Relaxed structures: SrCoSi

Films of SrCoSi with (100) faces were cut to different thicknesses. Each has the bulk's composition, and bare surfaces. Indices refer to the conventional cell of the ordered crystal (P4/nmm). The in-plane lattice was held at the bulk's, and all atoms relaxed.

SrCoSi (P4/nmm), relaxed in PBEsol:
{"group": "P4/nmm", "origin": 2, "cell": {"a": 3.871, "c": 8.765}, "sites": [["Co", "2a", 0.25, 0.75, 0], ["Si", "2c", 0.25, 0.25, 0.1292], ["Sr", "2c", 0.25, 0.25, 0.6962]]}

SrCoSi (P4/nmm), relaxed in r2SCAN+rVV10:
{"group": "P4/nmm", "origin": 2, "cell": {"a": 3.882, "c": 8.962}, "sites": [["Co", "2a", 0.25, 0.75, 0], ["Si", "2c", 0.25, 0.25, 0.125], ["Sr", "2c", 0.25, 0.25, 0.6987]]}

The (100) surface of SrCoSi (P4/nmm), 3.9 Å film, relaxed in r2SCAN:
6
Lattice="3.8921 0 0 0 9.0625 0 0 0 14.9353" pbc="T T F"
Si 1.946 8.604 6.015
Co 0 0.124 6.701
Sr 1.946 2.491 6.998
Sr 0 6.571 7.938
Co 1.946 8.938 8.234
Si 0 0.459 8.92

The (100) surface of SrCoSi (P4/nmm), 3.9 Å film, relaxed in PBEsol:
6
Lattice="3.8706 0 0 0 8.7652 0 0 0 14.9353" pbc="T T F"
Si 1.935 7.971 6.147
Co 0 0.053 6.676
Sr 1.935 2.356 6.695
Sr 0 6.409 8.24
Co 1.935 8.712 8.259
Si 0 0.795 8.789

The (100) surface of SrCoSi (P4/nmm), 3.9 Å film, relaxed in r2SCAN+rVV10:
6
Lattice="3.8818 0 0 0 8.9619 0 0 0 14.9353" pbc="T T F"
Si 1.941 8.387 6.054
Co 0 0.104 6.694
Sr 1.941 2.458 6.873
Sr 0 6.504 8.062
Co 1.941 8.858 8.241
Si 0 0.575 8.881

The (100) surface of SrCoSi (P4/nmm), 5.8 Å film, relaxed in r2SCAN:
9
Lattice="3.8921 0 0 0 9.0625 0 0 0 16.8705" pbc="T T F"
Sr 1.946 2.106 6.032
Si 1.946 8.116 6.552
Co 0 0.006 6.934
Co 1.946 0.334 8.435
Si 0 1.632 8.435
Sr 0 6.349 8.435
Co 0 0.006 9.936
Si 1.946 8.116 10.319
Sr 1.946 2.106 10.839

The (100) surface of SrCoSi (P4/nmm), 5.8 Å film, relaxed in PBEsol:
9
Lattice="3.8706 0 0 0 8.7652 0 0 0 16.8705" pbc="T T F"
Sr 1.935 2.039 6.011
Si 1.935 7.789 6.601
Co 0 0.024 6.963
Co 1.935 0.374 8.435
Si 0 1.697 8.435
Sr 0 6.049 8.435
Co 0 0.024 9.907
Si 1.935 7.789 10.27
Sr 1.935 2.039 10.86

The (100) surface of SrCoSi (P4/nmm), 5.8 Å film, relaxed in r2SCAN+rVV10:
9
Lattice="3.8818 0 0 0 8.9619 0 0 0 16.8705" pbc="T T F"
Sr 1.941 2.099 6.025
Si 1.941 8.008 6.559
Co 0 0.008 6.946
Co 1.941 0.335 8.435
Si 0 1.647 8.435
Sr 0 6.237 8.435
Co 0 0.008 9.925
Si 1.941 8.008 10.311
Sr 1.941 2.099 10.846

The (100) surface of SrCoSi (P4/nmm), 7.7 Å film, relaxed in r2SCAN:
12
Lattice="3.8921 0 0 0 9.0625 0 0 0 18.8058" pbc="T T F"
Sr 1.946 2.243 6.213
Si 1.946 8.208 6.334
Co 0 0.049 6.708
Sr 0 6.41 8.152
Co 1.946 0.085 8.462
Si 0 1.229 8.551
Si 1.946 7.833 10.255
Co 0 8.978 10.344
Sr 1.946 2.653 10.654
Co 1.946 9.013 12.097
Si 0 0.855 12.472
Sr 0 6.82 12.593

The (100) surface of SrCoSi (P4/nmm), 7.7 Å film, relaxed in PBEsol:
12
Lattice="3.8706 0 0 0 8.7652 0 0 0 18.8058" pbc="T T F"
Sr 1.935 2.145 6.237
Si 1.935 7.881 6.549
Co 0 0.038 6.913
Sr 0 5.989 8.159
Co 1.935 0.17 8.606
Si 0 1.413 8.63
Si 1.935 7.352 10.176
Co 0 8.596 10.2
Sr 1.935 2.777 10.647
Co 1.935 8.727 11.892
Si 0 0.884 12.257
Sr 0 6.62 12.569

The (100) surface of SrCoSi (P4/nmm), 7.7 Å film, relaxed in r2SCAN+rVV10:
12
Lattice="3.8818 0 0 0 8.9619 0 0 0 18.8058" pbc="T T F"
Sr 1.941 2.234 6.215
Si 1.941 8.091 6.361
Co 0 0.042 6.732
Sr 0 6.288 8.164
Co 1.941 0.088 8.476
Si 0 1.25 8.558
Si 1.941 7.712 10.248
Co 0 8.874 10.33
Sr 1.941 2.674 10.642
Co 1.941 8.92 12.074
Si 0 0.871 12.444
Sr 0 6.728 12.591

The (100) surface of SrCoSi (P4/nmm), 9.7 Å film, relaxed in r2SCAN:
15
Lattice="3.8921 0 0 0 9.0625 0 0 0 20.741" pbc="T T F"
Sr 1.946 2.189 6.177
Si 1.946 8.168 6.342
Co 0 9.05 6.699
Sr 0 6.449 8.245
Co 1.946 0.063 8.458
Si 0 1.196 8.51
Co 0 0.004 10.371
Sr 1.946 2.841 10.371
Si 1.946 7.949 10.371
Si 0 1.196 12.231
Co 1.946 0.063 12.283
Sr 0 6.449 12.496
Co 0 9.05 14.042
Si 1.946 8.168 14.399
Sr 1.946 2.189 14.564

The (100) surface of SrCoSi (P4/nmm), 9.7 Å film, relaxed in PBEsol:
15
Lattice="3.8706 0 0 0 8.7652 0 0 0 20.741" pbc="T T F"
Sr 1.935 2.127 6.175
Si 1.935 7.836 6.379
Co 0 8.758 6.722
Sr 0 6.194 8.267
Co 1.935 0.073 8.476
Si 0 1.229 8.524
Co 0 0.011 10.371
Sr 1.935 2.81 10.371
Si 1.935 7.635 10.371
Si 0 1.229 12.217
Co 1.935 0.073 12.265
Sr 0 6.194 12.474
Co 0 8.758 14.019
Si 1.935 7.836 14.362
Sr 1.935 2.127 14.566

The (100) surface of SrCoSi (P4/nmm), 9.7 Å film, relaxed in r2SCAN+rVV10:
15
Lattice="3.8818 0 0 0 8.9619 0 0 0 20.741" pbc="T T F"
Sr 1.941 2.193 6.185
Si 1.941 8.062 6.349
Co 0 8.951 6.707
Sr 0 6.352 8.249
Co 1.941 0.059 8.464
Si 0 1.198 8.516
Co 0 0 10.371
Sr 1.941 2.832 10.371
Si 1.941 7.837 10.371
Si 0 1.198 12.225
Co 1.941 0.059 12.277
Sr 0 6.352 12.492
Co 0 8.951 14.035
Si 1.941 8.062 14.392
Sr 1.941 2.193 14.556
